Relaxed crystal structures

PbTe3 (P4/mmm), relaxed in r2SCAN:
{"group": "P4/mmm", "cell": {"a": 4.57, "c": 6.455}, "sites": [["Pb", "1a", 0, 0, 0], ["Te", "1b", 0, 0, 0.5], ["Te", "1c", 0.5, 0.5, 0], ["Te", "1d", 0.5, 0.5, 0.5]]}

Pb8Te (I4/mmm), relaxed in r2SCAN:
{"group": "I4/mmm", "cell": {"a": 10.693, "c": 4.918}, "sites": [["Pb", "8h", 0.3329, 0.3329, 0], ["Pb", "8i", 0.3353, 0, 0], ["Te", "2a", 0, 0, 0]]}

Ga6Ge5 (R-3c), relaxed in r2SCAN:
{"group": "R-3c", "cell": {"a": 11.506, "c": 11.604}, "sites": [["Ga", "36f", 0.0785, 0.2393, 0.4059], ["Ge", "12c", 0, 0, 0.1443], ["Ge", "18e", 0.3565, 0, 0.25]]}

Ga6Si5 (R-3c), relaxed in r2SCAN:
{"group": "R-3c", "cell": {"a": 11.265, "c": 11.344}, "sites": [["Ga", "36f", 0.0788, 0.2388, 0.4069], ["Si", "12c", 0, 0, 0.1469], ["Si", "18e", 0.3556, 0, 0.25]]}

Ge5Te6 (C2/m), relaxed in r2SCAN:
{"group": "C2/m", "cell": {"a": 7.111, "b": 12.768, "c": 7.137, "beta": 108.03}, "sites": [["Ge", "4g", 0, 0.148, 0], ["Ge", "2c", 0, 0, 0.5], ["Ge", "4h", 0, 0.6922, 0.5], ["Te", "4i", 0.2502, 0, 0.245], ["Te", "8j", 0.2486, 0.3356, 0.2502]]}
